Relaxed structures from a DFT study of a Ge vacancy near the interface of pseudomorphic Si0.75Ge0.25 on Si(001)

They can include metastable forms and reference structures, such as a clean host or a free molecule. Learned potentials proposed many of the starting structures, and made any amorphous part.

A periodic cell (Ge29Si210), relaxed in r2SCAN:
239
Lattice="12.174 0 0 0 12.174 0 0 0 32.9198" pbc="T T T"
Si 7.907 0.597 0.696
Si 11.556 1.851 0.701
Si 3.031 3.03 0.719
Si 6.671 4.283 0.698
Ge 10.335 5.473 0.722
Si 1.823 6.683 0.717
Si 5.462 7.923 0.715
Ge 9.113 9.132 0.722
Ge 0.622 10.307 0.699
Si 4.263 11.564 0.723
Ge 0.005 0.023 2.101
Si 3.652 1.214 2.095
Ge 7.3 2.439 2.098
Si 10.96 3.631 2.118
Si 2.4 4.848 2.074
Si 6.097 6.106 2.069
Si 9.741 7.307 2.132
Si 1.223 8.478 2.121
Si 4.85 9.736 2.101
Si 8.464 10.976 2.101
Si 1.856 0.606 3.486
Si 5.461 1.794 3.486
Si 9.153 3.028 3.495
Si 0.595 4.272 3.476
Ge 4.241 5.494 3.458
Si 7.901 6.708 3.457
Si 11.572 7.893 3.492
Si 3.034 9.132 3.485
Si 6.663 10.35 3.482
Ge 10.298 11.565 3.514
Si 7.285 8.514 4.818
Si 2.457 10.969 4.849
Si 9.71 1.241 4.914
Ge 1.202 2.432 4.889
Ge 4.863 3.627 4.904
Ge 8.523 4.877 4.878
Si 12.171 6.075 4.876
Si 3.605 7.315 4.867
Si 10.963 9.707 4.851
Si 6.076 12.17 4.869
Ge 5.472 7.88 6.241
Ge 9.126 9.079 6.232
Ge 0.609 10.362 6.249
Si 4.249 11.603 6.238
Si 7.877 0.64 6.251
Si 11.526 1.823 6.292
Si 3.022 3.044 6.31
Si 6.7 4.256 6.298
Si 10.375 5.465 6.277
Si 1.813 6.679 6.253
Si 1.195 8.494 7.617
Ge 4.862 9.771 7.649
Ge 8.526 10.975 7.645
Si 12.162 0.024 7.667
Si 3.645 1.219 7.652
Si 7.293 2.438 7.655
Si 10.949 3.648 7.663
Si 2.419 4.871 7.652
Si 6.079 6.057 7.674
Si 9.719 7.248 7.652
Si 1.82 0.624 9.022
Si 5.465 1.851 9.02
Si 9.12 3.03 9.029
Si 0.602 4.258 9.032
Si 4.249 5.438 9.025
Si 7.912 6.657 9.028
Ge 11.547 7.912 9.046
Si 6.699 10.355 9.04
Ge 2.979 9.123 9.056
Si 10.367 11.575 9.054
Ge 6.107 0.026 10.421
Si 9.729 1.213 10.403
Si 1.234 2.445 10.396
Si 4.848 3.64 10.424
Si 8.489 4.838 10.4
Si 0.014 6.063 10.424
Ge 7.325 8.523 10.431
Si 2.358 10.983 10.416
Ge 3.625 7.234 10.469
Si 10.947 9.769 10.45
Si 7.951 0.632 11.827
Ge 11.579 1.793 11.795
Si 3.02 3.044 11.804
Si 6.678 4.253 11.784
Ge 10.325 5.495 11.793
Si 5.488 7.869 11.809
Si 0.592 10.344 11.823
Ge 4.202 11.577 11.802
Si 1.773 6.608 11.879
Si 9.15 9.206 11.854
Si 3.59 1.24 13.191
Si 7.31 2.45 13.158
Si 6.061 6.058 13.171
Si 9.688 7.343 13.169
Si 1.232 8.507 13.152
Ge 4.894 9.709 13.193
Si 0.008 12.146 13.233
Ge 10.948 3.638 13.253
Si 2.369 4.769 13.277
Si 8.575 11.045 13.26
Ge 5.465 1.829 14.536
Si 4.233 5.45 14.547
Si 7.865 6.73 14.526
Ge 11.548 7.934 14.538
Si 3.042 9.073 14.549
Si 1.823 0.572 14.6
Si 9.064 3.085 14.591
Si 6.738 10.379 14.569
Si 0.589 4.049 14.746
Si 10.396 11.701 14.692
Si 6.102 -0.001 15.926
Si 4.829 3.655 15.928
Si 8.448 4.925 15.895
Si 3.649 7.273 15.917
Si 7.305 8.541 15.913
Si 10.966 9.794 15.948
Si 2.478 10.901 15.89
Ge 12.161 6.029 15.953
Ge 9.838 1.476 16.19
Si 1.11 2.137 16.219
Si 7.889 0.642 17.316
Si 3.026 2.991 17.3
Si 6.653 4.268 17.283
Si 10.263 5.457 17.285
Si 1.843 6.686 17.303
Si 5.476 7.916 17.265
Si 9.133 9.145 17.274
Si 0.653 10.369 17.267
Si 4.277 11.555 17.278
Si 0.161 0.227 18.355
Si 10.806 3.474 18.41
Si 2.406 4.83 18.637
Si 6.057 6.092 18.638
Si 9.716 7.312 18.639
Si 1.233 8.53 18.637
Si 4.888 9.738 18.636
Si 8.544 10.985 18.631
Si 3.699 1.205 18.662
Si 7.25 2.448 18.663
Si 0.502 4.149 19.844
Si 10.458 11.698 19.814
Si 1.842 0.609 19.957
Si 5.474 1.828 20.039
Si 9.104 3.043 19.966
Si 4.232 5.465 19.997
Si 7.889 6.706 19.994
Si 11.563 7.916 19.97
Si 3.057 9.13 19.996
Si 6.718 10.357 19.995
Si 9.751 1.22 21.306
Si 1.196 2.429 21.308
Si 8.511 4.877 21.337
Si 12.135 6.024 21.266
Si 10.987 9.819 21.25
Si 2.434 10.957 21.338
Si 4.851 3.657 21.372
Si 3.642 7.296 21.352
Si 7.3 8.532 21.357
Si 6.097 12.169 21.367
Si 7.936 0.602 22.697
Si 11.559 1.826 22.69
Si 3.01 3.048 22.699
Si 6.692 4.259 22.71
Si 10.342 5.474 22.689
Si 1.79 6.659 22.662
Si 5.471 7.912 22.713
Si 9.159 9.175 22.654
Si 0.602 10.355 22.687
Si 4.255 11.569 22.708
Si 9.751 7.329 24.029
Si 1.193 8.503 24.032
Si 12.166 0.003 24.06
Si 3.635 1.222 24.061
Si 7.311 2.429 24.061
Si 10.951 3.651 24.06
Si 2.416 4.87 24.065
Si 6.087 6.088 24.071
Si 4.857 9.739 24.069
Si 8.529 10.957 24.065
Si 1.815 0.609 25.429
Si 5.473 1.825 25.417
Si 9.129 3.044 25.429
Si 0.596 4.261 25.433
Si 4.252 5.477 25.423
Si 7.924 6.71 25.41
Si 11.558 7.914 25.423
Si 3.022 9.118 25.41
Si 6.692 10.347 25.423
Si 10.348 11.567 25.434
Si 6.078 -0.001 26.786
Si 9.735 1.219 26.799
Si 1.209 2.435 26.796
Si 4.864 3.65 26.785
Si 8.52 4.877 26.783
Si 12.163 6.088 26.795
Si 3.641 7.303 26.785
Si 7.303 8.522 26.788
Si 10.953 9.738 26.794
Si 2.421 10.948 26.783
Si 6.689 4.264 28.148
Si 5.472 7.909 28.145
Si 4.25 11.559 28.149
Si 7.902 0.609 28.155
Si 11.56 1.829 28.165
Si 3.041 3.043 28.155
Si 10.339 5.476 28.16
Si 1.819 6.697 28.155
Si 9.125 9.132 28.159
Si 0.604 10.346 28.159
Si 12.172 -0.001 29.524
Si 3.645 1.215 29.52
Si 7.293 2.435 29.52
Si 10.949 3.653 29.533
Si 2.43 4.87 29.52
Si 6.071 6.084 29.516
Si 9.726 7.301 29.521
Si 1.215 8.522 29.524
Si 4.866 9.733 29.512
Si 8.513 10.96 29.524
Si 1.822 0.607 30.892
Si 5.468 1.826 30.893
Si 9.116 3.039 30.89
Si 0.609 4.263 30.89
Si 4.249 5.479 30.894
Si 7.894 6.695 30.881
Si 11.556 7.907 30.878
Si 3.049 9.124 30.886
Si 6.684 10.348 30.884
Si 10.344 11.571 30.885
Si 8.486 4.864 32.242
Si 7.267 8.514 32.245
Si 10.945 9.734 32.226
Si 2.467 10.959 32.244
Si 9.734 1.217 32.263
Si 1.213 2.435 32.258
Si 4.849 3.651 32.264
Si 0.011 6.095 32.25
Si 3.643 7.302 32.269
Si 6.079 12.171 32.259

A periodic cell (Ge29Si210, charge +1, net moment 1 μB), relaxed in r2SCAN:
239
Lattice="12.174 0 0 0 12.174 0 0 0 32.9198" pbc="T T T"
Si 7.906 0.596 0.696
Si 11.555 1.851 0.701
Si 3.029 3.03 0.719
Si 6.671 4.283 0.698
Ge 10.335 5.473 0.723
Si 1.821 6.683 0.718
Si 5.461 7.923 0.714
Ge 9.113 9.132 0.721
Ge 0.62 10.307 0.699
Si 4.261 11.563 0.723
Ge 0.004 0.024 2.097
Si 3.651 1.215 2.091
Ge 7.301 2.441 2.093
Si 10.959 3.632 2.116
Si 2.399 4.85 2.072
Si 6.097 6.107 2.065
Si 9.741 7.308 2.129
Si 1.221 8.48 2.118
Si 4.848 9.737 2.096
Si 8.464 10.976 2.097
Si 7.901 6.712 3.45
Si 1.854 0.612 3.478
Si 5.46 1.8 3.475
Si 9.152 3.032 3.488
Si 0.594 4.278 3.471
Ge 4.24 5.499 3.45
Si 11.57 7.897 3.488
Si 3.03 9.138 3.477
Si 6.661 10.355 3.472
Ge 10.297 11.57 3.507
Si 7.284 8.52 4.805
Si 10.96 9.714 4.842
Si 2.456 10.976 4.837
Si 6.077 0.005 4.853
Si 9.71 1.246 4.905
Ge 1.201 2.438 4.88
Ge 4.862 3.633 4.891
Ge 8.522 4.882 4.867
Si 12.169 6.082 4.869
Si 3.602 7.322 4.854
Si 7.875 0.647 6.237
Si 1.812 6.69 6.24
Ge 5.468 7.89 6.221
Ge 9.121 9.089 6.219
Ge 0.608 10.374 6.234
Si 4.25 11.618 6.218
Si 11.524 1.833 6.281
Si 3.022 3.055 6.295
Si 6.697 4.263 6.282
Si 10.37 5.473 6.266
Si 3.646 1.231 7.634
Si 7.292 2.447 7.636
Si 2.42 4.883 7.638
Si 6.072 6.067 7.649
Si 9.711 7.26 7.635
Si 1.196 8.508 7.597
Ge 4.868 9.789 7.62
Ge 8.521 10.985 7.632
Si 12.161 0.034 7.653
Si 10.947 3.659 7.651
Si 1.822 0.638 9.001
Si 5.464 1.863 9
Si 9.114 3.043 9.011
Si 0.602 4.276 9.013
Si 4.25 5.453 9.009
Si 7.896 6.671 9.001
Ge 11.543 7.929 9.018
Ge 2.99 9.151 9.02
Si 6.694 10.367 9.025
Si 10.363 11.586 9.035
Ge 6.097 0.042 10.406
Si 9.72 1.224 10.38
Si 1.237 2.461 10.37
Si 4.857 3.653 10.403
Si 8.474 4.857 10.369
Si 0.014 6.089 10.394
Ge 3.643 7.273 10.429
Ge 7.311 8.531 10.411
Si 10.941 9.778 10.426
Si 2.364 10.999 10.39
Ge 10.307 5.532 11.742
Si 7.945 0.642 11.809
Ge 11.575 1.811 11.76
Si 3.024 3.061 11.778
Si 6.68 4.267 11.776
Si 1.786 6.677 11.816
Si 5.484 7.888 11.807
Si 9.141 9.2 11.82
Si 0.597 10.354 11.784
Ge 4.195 11.591 11.796
Si 7.316 2.459 13.148
Si 1.231 8.539 13.138
Si 3.587 1.266 13.186
Ge 10.928 3.679 13.175
Si 2.424 4.858 13.175
Si 6.073 6.074 13.167
Si 9.684 7.356 13.153
Ge 4.878 9.727 13.199
Si 8.548 11.027 13.213
Si -0.001 12.151 13.177
Ge 5.468 1.837 14.543
Si 4.237 5.483 14.54
Si 7.881 6.723 14.529
Ge 11.543 7.966 14.515
Si 1.777 0.595 14.578
Si 9.096 3.082 14.571
Si 0.599 4.237 14.564
Si 3.017 9.12 14.562
Si 6.738 10.377 14.566
Si 10.389 11.64 14.61
Si 6.134 0.006 15.931
Si 1.16 2.423 15.925
Si 4.813 3.671 15.921
Si 8.462 4.904 15.896
Ge 12.167 6.088 15.931
Si 3.642 7.303 15.916
Si 7.306 8.536 15.912
Si 10.954 9.793 15.941
Si 2.448 10.954 15.92
Ge 9.897 1.379 16.05
Si 7.963 0.626 17.317
Si 2.98 3.017 17.305
Si 6.655 4.261 17.283
Si 10.297 5.438 17.273
Si 1.846 6.697 17.307
Si 5.477 7.917 17.268
Si 9.135 9.123 17.278
Si 0.62 10.366 17.29
Si 4.287 11.564 17.28
Si 10.927 3.557 18.521
Si 0.021 0.005 18.648
Si 3.648 1.199 18.645
Si 7.276 2.432 18.646
Si 6.07 6.089 18.639
Si 9.732 7.29 18.645
Si 1.223 8.526 18.649
Si 4.871 9.733 18.641
Si 2.425 4.86 18.654
Si 8.527 10.946 18.651
Si 0.573 4.183 19.933
Si 1.828 0.591 20.01
Si 5.464 1.815 20.012
Si 9.14 2.995 19.963
Si 4.256 5.466 20.01
Si 7.905 6.683 19.997
Si 11.566 7.894 19.991
Si 3.046 9.126 20.007
Si 6.696 10.336 20.005
Si 10.362 11.56 19.988
Si 8.536 4.85 21.335
Si 12.15 6.04 21.322
Si 9.737 1.195 21.36
Si 1.209 2.416 21.357
Si 4.863 3.641 21.369
Si 3.645 7.292 21.363
Si 7.3 8.509 21.366
Si 10.959 9.724 21.357
Si 2.438 10.94 21.375
Si 6.082 12.161 21.366
Si 7.91 0.591 22.724
Si 11.56 1.808 22.722
Si 3.033 3.033 22.723
Si 6.706 4.235 22.709
Si 10.345 5.453 22.713
Si 1.811 6.659 22.698
Si 5.474 7.896 22.725
Si 9.13 9.115 22.72
Si 0.605 10.331 22.723
Si 4.262 11.551 22.733
Si 3.644 1.206 24.084
Si 7.303 2.417 24.085
Si 10.952 3.634 24.085
Si 2.427 4.856 24.084
Si 6.093 6.067 24.076
Si 9.737 7.286 24.078
Si 1.204 8.492 24.07
Si 4.868 9.721 24.088
Si 8.518 10.94 24.086
Si 12.167 12.157 24.086
Si 1.819 0.596 25.446
Si 5.472 1.814 25.443
Si 9.126 3.028 25.448
Si 0.602 4.248 25.448
Si 4.261 5.462 25.437
Si 7.913 6.678 25.443
Si 11.559 7.895 25.444
Si 3.034 9.108 25.434
Si 6.692 10.332 25.449
Si 10.342 11.552 25.45
Si 9.733 1.205 26.814
Si 1.211 2.423 26.81
Si 4.864 3.639 26.805
Si 8.515 4.853 26.81
Si 12.167 6.073 26.811
Si 3.649 7.289 26.8
Si 7.304 8.505 26.807
Si 10.951 9.724 26.808
Si 2.426 10.939 26.8
Si 6.079 12.161 26.806
Si 7.902 0.598 28.171
Si 11.56 1.819 28.175
Si 3.039 3.035 28.169
Si 6.686 4.248 28.171
Si 10.339 5.464 28.172
Si 1.824 6.686 28.166
Si 5.474 7.899 28.163
Si 9.126 9.12 28.172
Si 0.604 10.336 28.167
Si 4.25 11.552 28.166
Si 3.644 1.208 29.532
Si 7.291 2.422 29.536
Si 10.949 3.643 29.542
Si 2.43 4.863 29.531
Si 6.072 6.074 29.53
Si 9.728 7.291 29.53
Si 1.216 8.514 29.53
Si 4.866 9.725 29.523
Si 8.514 10.949 29.534
Si 12.172 12.164 29.53
Si 1.82 0.602 30.898
Si 5.465 1.819 30.904
Si 9.116 3.032 30.898
Si 0.609 4.258 30.897
Si 4.249 5.473 30.902
Si 7.895 6.689 30.889
Si 11.558 7.901 30.883
Si 3.047 9.119 30.893
Si 6.684 10.342 30.892
Si 10.344 11.566 30.89
Si 8.487 4.86 32.246
Si 7.268 8.51 32.248
Si 10.946 9.729 32.228
Si 2.465 10.955 32.247
Si 9.735 1.212 32.266
Si 1.212 2.431 32.261
Si 4.848 3.647 32.269
Si 0.011 6.091 32.253
Si 3.642 7.299 32.273
Si 6.078 12.165 32.264

A periodic cell (Ge29Si210, charge +1, net moment 1 μB), relaxed in r2SCAN:
239
Lattice="12.174 0 0 0 12.174 0 0 0 32.9198" pbc="T T T"
Si 7.917 0.608 0.686
Si 11.567 1.863 0.691
Si 3.041 3.042 0.711
Si 6.683 4.298 0.69
Ge 10.346 5.484 0.713
Si 1.832 6.694 0.709
Si 5.472 7.935 0.705
Ge 9.124 9.144 0.711
Ge 0.632 10.317 0.69
Si 4.272 11.575 0.714
Ge 0.019 0.035 2.086
Si 3.665 1.226 2.082
Ge 7.315 2.454 2.082
Si 10.974 3.643 2.105
Si 2.413 4.861 2.063
Si 6.112 6.122 2.058
Si 9.756 7.32 2.119
Si 1.237 8.491 2.11
Si 4.863 9.749 2.088
Si 8.479 10.988 2.086
Ge 4.257 5.507 3.441
Si 7.92 6.725 3.442
Si 1.87 0.619 3.468
Si 5.478 1.808 3.464
Si 9.169 3.04 3.476
Si 0.61 4.285 3.461
Si 11.586 7.906 3.477
Si 3.049 9.145 3.469
Si 6.678 10.364 3.462
Ge 10.315 11.578 3.495
Si 6.099 0.014 4.843
Si 3.625 7.329 4.848
Si 7.307 8.535 4.799
Si 10.981 9.723 4.832
Si 2.475 10.984 4.828
Si 9.732 1.254 4.891
Ge 1.219 2.444 4.868
Ge 4.879 3.637 4.878
Ge 8.543 4.89 4.853
Si 0.014 6.09 4.858
Si 7.904 0.65 6.226
Si 1.833 6.694 6.227
Ge 5.497 7.894 6.214
Ge 9.146 9.102 6.215
Ge 0.628 10.377 6.225
Si 4.273 11.624 6.205
Si 11.545 1.837 6.27
Si 3.042 3.056 6.285
Si 6.721 4.264 6.264
Si 10.39 5.48 6.252
Si 0.011 0.04 7.644
Si 3.669 1.233 7.623
Si 7.317 2.45 7.62
Si 10.971 3.665 7.636
Si 2.442 4.887 7.622
Si 6.104 6.06 7.635
Si 9.734 7.265 7.623
Si 1.222 8.512 7.586
Ge 4.898 9.797 7.606
Ge 8.552 11.001 7.637
Si 1.845 0.631 8.992
Si 5.495 1.861 8.98
Si 9.144 3.046 9.001
Si 0.626 4.278 8.999
Si 4.277 5.455 8.986
Si 7.932 6.659 8.996
Ge 11.563 7.938 9.003
Ge 3.018 9.156 9.003
Si 6.721 10.368 9.017
Si 10.401 11.603 9.047
Ge 6.122 0.043 10.392
Si 9.745 1.251 10.395
Si 1.272 2.462 10.35
Si 4.889 3.657 10.371
Si 8.512 4.839 10.377
Si 0.037 6.094 10.375
Ge 3.673 7.274 10.403
Ge 7.324 8.511 10.388
Si 10.964 9.778 10.424
Si 2.389 10.992 10.384
Si 3.06 3.077 11.746
Si 7.969 0.637 11.8
Ge 11.638 1.836 11.783
Si 6.701 4.268 11.761
Ge 10.373 5.51 11.77
Si 1.813 6.677 11.787
Si 5.496 7.884 11.797
Si 9.149 9.163 11.786
Si 0.617 10.35 11.785
Ge 4.22 11.602 11.781
Si 7.366 2.474 13.124
Si 2.396 4.852 13.119
Si 9.697 7.327 13.149
Si 1.235 8.514 13.13
Si 3.616 1.284 13.153
Si 6.068 6.065 13.155
Ge 4.875 9.727 13.182
Si 8.537 10.969 13.159
Si 0.025 12.153 13.176
Ge 11.091 3.706 13.277
Si 1.78 0.754 14.536
Ge 5.497 1.864 14.526
Si 4.199 5.492 14.507
Si 7.891 6.688 14.525
Ge 11.593 7.796 14.517
Si 2.995 9.166 14.545
Si 6.727 10.365 14.549
Si 10.374 11.513 14.516
Si 9.157 3.077 14.564
Ge 0.056 5.741 15.84
Ge 9.723 1.187 15.915
Si 1.105 2.635 15.883
Si 4.837 3.708 15.906
Si 8.492 4.877 15.916
Si 3.623 7.323 15.887
Si 7.3 8.518 15.891
Si 10.962 9.689 15.912
Si 2.395 11.036 15.887
Si 6.077 12.168 15.911
Si 2.996 3.099 17.238
Si 1.829 6.65 17.247
Si 5.461 7.922 17.248
Si 7.869 0.596 17.299
Si 11.558 1.868 17.285
Si 6.665 4.277 17.272
Si 10.324 5.436 17.281
Si 9.122 9.117 17.262
Si 0.596 10.36 17.253
Si 4.232 11.58 17.252
Si 12.168 0.009 18.624
Si 3.61 1.237 18.598
Si 7.276 2.445 18.632
Si 6.071 6.105 18.629
Si 9.741 7.3 18.622
Si 1.193 8.507 18.593
Si 4.846 9.745 18.612
Si 8.504 10.943 18.634
Si 10.912 3.647 18.677
Si 2.434 4.881 18.661
Si 1.811 0.619 19.986
Si 5.441 1.842 19.977
Si 9.09 3.037 20.019
Si 0.59 4.269 20.001
Si 4.263 5.489 20.01
Si 7.906 6.699 19.984
Si 11.558 7.915 19.983
Si 3.023 9.12 19.967
Si 6.671 10.345 19.986
Si 10.33 11.576 19.982
Si 6.061 0.006 21.337
Si 7.291 8.525 21.35
Si 10.948 9.748 21.342
Si 2.418 10.953 21.336
Si 9.716 1.212 21.364
Si 1.201 2.441 21.357
Si 4.857 3.657 21.363
Si 8.5 4.878 21.362
Si 12.163 6.096 21.359
Si 3.638 7.315 21.356
Si 7.886 0.608 22.713
Si 11.548 1.83 22.716
Si 3.028 3.049 22.718
Si 6.682 4.265 22.725
Si 10.334 5.487 22.716
Si 1.815 6.705 22.719
Si 5.468 7.918 22.715
Si 9.119 9.139 22.707
Si 0.596 10.354 22.708
Si 4.244 11.564 22.704
Si 12.162 0.006 24.076
Si 3.639 1.219 24.072
Si 7.293 2.436 24.079
Si 10.944 3.659 24.077
Si 2.423 4.877 24.079
Si 6.072 6.093 24.081
Si 9.728 7.314 24.075
Si 1.206 8.532 24.077
Si 4.86 9.746 24.074
Si 8.505 10.96 24.076
Si 1.815 0.616 25.437
Si 5.466 1.827 25.436
Si 9.121 3.046 25.439
Si 0.598 4.269 25.439
Si 4.249 5.484 25.441
Si 7.904 6.702 25.438
Si 11.554 7.922 25.439
Si 3.034 9.14 25.436
Si 6.684 10.351 25.44
Si 10.336 11.572 25.437
Si 6.078 0.006 26.801
Si 9.733 1.225 26.805
Si 1.211 2.444 26.801
Si 4.861 3.656 26.798
Si 8.512 4.874 26.799
Si 12.164 6.096 26.802
Si 3.643 7.314 26.798
Si 7.297 8.527 26.801
Si 10.948 9.748 26.801
Si 2.429 10.967 26.8
Si 7.904 0.615 28.163
Si 11.562 1.836 28.166
Si 3.039 3.052 28.163
Si 6.686 4.264 28.161
Si 10.338 5.482 28.162
Si 1.82 6.706 28.161
Si 5.471 7.917 28.158
Si 9.124 9.139 28.164
Si 0.604 10.357 28.16
Si 4.253 11.574 28.165
Si 0.003 0.01 29.523
Si 3.65 1.23 29.529
Si 7.296 2.44 29.527
Si 10.953 3.662 29.532
Si 2.433 4.882 29.523
Si 6.075 6.091 29.522
Si 9.73 7.309 29.52
Si 1.217 8.534 29.524
Si 4.869 9.743 29.518
Si 8.518 10.967 29.527
Si 1.827 0.618 30.891
Si 5.473 1.836 30.898
Si 9.123 3.048 30.888
Si 0.614 4.273 30.888
Si 4.254 5.488 30.894
Si 7.9 6.704 30.879
Si 11.562 7.916 30.874
Si 3.051 9.134 30.885
Si 6.69 10.358 30.884
Si 10.35 11.581 30.882
Si 8.496 4.876 32.236
Si 0.02 6.107 32.244
Si 7.276 8.524 32.239
Si 10.955 9.744 32.219
Si 2.474 10.97 32.239
Si 6.088 0.007 32.256
Si 9.744 1.227 32.257
Si 1.221 2.447 32.253
Si 4.858 3.664 32.263
Si 3.65 7.314 32.264

A periodic cell (Ge29Si210, charge +2), relaxed in r2SCAN:
239
Lattice="12.174 0 0 0 12.174 0 0 0 32.9198" pbc="T T T"
Si 7.907 0.597 0.696
Si 11.555 1.852 0.701
Si 3.03 3.03 0.719
Si 6.672 4.283 0.698
Ge 10.336 5.473 0.722
Si 1.821 6.683 0.717
Si 5.462 7.924 0.714
Ge 9.114 9.132 0.722
Ge 0.621 10.307 0.699
Si 4.261 11.564 0.723
Ge 0.004 0.023 2.097
Si 3.651 1.215 2.091
Ge 7.301 2.441 2.093
Si 10.96 3.632 2.115
Si 2.399 4.849 2.071
Si 6.098 6.107 2.064
Si 9.743 7.307 2.128
Si 1.221 8.479 2.117
Si 4.849 9.737 2.095
Si 8.464 10.976 2.096
Ge 4.242 5.495 3.448
Si 7.904 6.707 3.447
Si 1.855 0.608 3.478
Si 5.462 1.796 3.472
Si 9.154 3.027 3.486
Si 0.596 4.274 3.47
Si 11.573 7.893 3.487
Si 3.033 9.133 3.476
Si 6.662 10.35 3.471
Ge 10.299 11.565 3.505
Si 7.287 8.514 4.802
Si 10.962 9.708 4.84
Si 2.457 10.97 4.836
Si 6.078 -0.001 4.851
Si 9.712 1.241 4.903
Ge 1.202 2.433 4.878
Ge 4.863 3.627 4.887
Ge 8.525 4.877 4.864
Si 12.172 6.076 4.868
Si 3.604 7.317 4.852
Si 7.878 0.638 6.233
Si 1.818 6.679 6.239
Ge 5.473 7.88 6.217
Ge 9.125 9.078 6.216
Ge 0.611 10.364 6.233
Si 4.252 11.609 6.215
Si 11.527 1.823 6.279
Si 3.025 3.047 6.292
Si 6.701 4.253 6.276
Si 10.375 5.463 6.262
Si 3.648 1.222 7.63
Si 7.296 2.437 7.631
Si 10.951 3.649 7.647
Si 2.426 4.873 7.637
Si 6.076 6.055 7.644
Si 9.715 7.248 7.631
Si 1.2 8.497 7.595
Ge 4.872 9.777 7.615
Ge 8.525 10.975 7.627
Si 12.164 0.024 7.65
Si 1.826 0.625 8.997
Si 5.468 1.852 8.994
Si 9.118 3.029 9.005
Si 0.607 4.263 9.009
Si 4.258 5.439 9.008
Si 7.9 6.652 8.995
Ge 11.548 7.913 9.015
Ge 2.998 9.135 9.018
Si 6.699 10.353 9.02
Si 10.366 11.572 9.03
Ge 6.099 0.029 10.396
Si 9.724 1.21 10.372
Si 1.243 2.448 10.365
Si 4.868 3.637 10.403
Si 8.479 4.84 10.367
Si 0.02 6.073 10.392
Ge 3.649 7.256 10.429
Ge 7.31 8.51 10.399
Si 10.946 9.761 10.42
Si 2.371 10.983 10.383
Ge 10.312 5.512 11.739
Si 7.949 0.626 11.8
Ge 11.581 1.794 11.75
Si 3.031 3.049 11.773
Si 6.692 4.249 11.781
Si 1.791 6.66 11.815
Si 5.491 7.871 11.806
Si 9.142 9.169 11.803
Si 0.605 10.336 11.774
Ge 4.202 11.578 11.789
Si 1.236 8.523 13.134
Si 3.596 1.254 13.176
Si 7.33 2.435 13.156
Ge 10.943 3.657 13.173
Si 2.433 4.842 13.175
Si 6.083 6.057 13.169
Si 9.688 7.332 13.15
Ge 4.877 9.713 13.192
Si 8.528 10.99 13.181
Si 0.008 12.133 13.162
Ge 5.472 1.828 14.542
Si 4.243 5.475 14.538
Si 7.893 6.698 14.533
Ge 11.55 7.936 14.508
Si 1.785 0.589 14.565
Si 9.126 3.058 14.582
Si 0.609 4.217 14.567
Si 3.018 9.108 14.557
Si 6.736 10.357 14.562
Si 10.383 11.571 14.554
Si 1.176 2.402 15.93
Si 4.824 3.668 15.918
Si 8.479 4.876 15.909
Ge 0.005 6.068 15.932
Si 3.648 7.298 15.912
Si 7.308 8.517 15.91
Si 10.946 9.758 15.925
Si 2.452 10.951 15.907
Si 6.124 12.163 15.921
Ge 9.851 1.25 15.992
Si 7.945 0.606 17.32
Si 2.987 3.035 17.299
Si 6.66 4.258 17.285
Si 10.317 5.42 17.277
Si 1.844 6.719 17.302
Si 5.476 7.916 17.269
Si 9.133 9.108 17.276
Si 0.602 10.394 17.258
Si 4.279 11.566 17.278
Si 12.154 0.025 18.635
Si 3.654 1.217 18.637
Si 7.284 2.433 18.644
Si 10.951 3.616 18.642
Si 6.075 6.091 18.64
Si 9.736 7.279 18.649
Si 1.211 8.552 18.65
Si 4.865 9.736 18.637
Si 2.43 4.882 18.656
Si 8.507 10.927 18.652
Si 1.808 0.646 19.98
Si 5.467 1.826 20.013
Si 9.128 3.006 19.989
Si 0.606 4.235 19.985
Si 4.259 5.48 20.011
Si 7.904 6.688 20
Si 11.561 7.911 19.989
Si 3.038 9.144 20.002
Si 6.68 10.338 20.012
Si 10.326 11.589 19.984
Si 9.723 1.21 21.383
Si 1.211 2.439 21.38
Si 4.862 3.653 21.371
Si 8.527 4.868 21.355
Si 12.154 6.081 21.354
Si 3.641 7.308 21.363
Si 7.295 8.515 21.368
Si 10.961 9.742 21.352
Si 2.41 10.962 21.354
Si 6.077 12.171 21.366
Si 7.896 0.602 22.737
Si 11.555 1.824 22.732
Si 3.041 3.048 22.735
Si 6.697 4.25 22.72
Si 10.342 5.472 22.723
Si 1.818 6.687 22.715
Si 5.468 7.911 22.726
Si 9.122 9.139 22.715
Si 0.597 10.355 22.723
Si 4.243 11.577 22.718
Si 12.162 0 24.095
Si 3.642 1.219 24.093
Si 7.296 2.432 24.094
Si 10.949 3.651 24.094
Si 2.426 4.872 24.091
Si 6.085 6.085 24.082
Si 9.736 7.309 24.079
Si 1.202 8.516 24.079
Si 4.852 9.74 24.079
Si 8.511 10.953 24.093
Si 4.258 5.476 25.446
Si 7.908 6.697 25.442
Si 11.556 7.913 25.447
Si 3.032 9.127 25.441
Si 6.679 10.347 25.446
Si 1.816 0.61 25.453
Si 5.469 1.825 25.452
Si 9.122 3.041 25.453
Si 0.601 4.262 25.453
Si 10.337 11.565 25.455
Si 9.73 1.218 26.818
Si 1.209 2.436 26.816
Si 4.86 3.651 26.811
Si 8.513 4.87 26.81
Si 12.164 6.088 26.814
Si 3.645 7.304 26.805
Si 7.293 8.52 26.807
Si 10.947 9.738 26.813
Si 2.424 10.954 26.808
Si 6.075 12.172 26.812
Si 7.9 0.607 28.174
Si 11.558 1.828 28.178
Si 3.037 3.045 28.175
Si 6.685 4.26 28.172
Si 10.337 5.475 28.173
Si 1.82 6.697 28.17
Si 5.47 7.909 28.167
Si 9.119 9.131 28.172
Si 0.602 10.346 28.172
Si 4.249 11.562 28.173
Si 12.17 0 29.534
Si 3.642 1.218 29.537
Si 7.29 2.432 29.537
Si 10.947 3.653 29.543
Si 2.428 4.873 29.533
Si 6.069 6.083 29.533
Si 9.723 7.301 29.53
Si 1.213 8.523 29.534
Si 4.863 9.734 29.528
Si 8.512 10.958 29.537
Si 1.82 0.608 30.9
Si 5.466 1.825 30.905
Si 9.116 3.038 30.898
Si 0.607 4.264 30.898
Si 4.247 5.479 30.904
Si 7.894 6.695 30.89
Si 11.555 7.907 30.884
Si 3.045 9.124 30.895
Si 6.683 10.348 30.895
Si 10.343 11.571 30.892
Si 8.486 4.865 32.246
Si 7.267 8.514 32.25
Si 10.945 9.734 32.229
Si 2.464 10.959 32.249
Si 9.734 1.217 32.266
Si 1.211 2.436 32.262
Si 4.848 3.652 32.27
Si 0.009 6.096 32.253
Si 3.641 7.303 32.274
Si 6.078 12.17 32.266
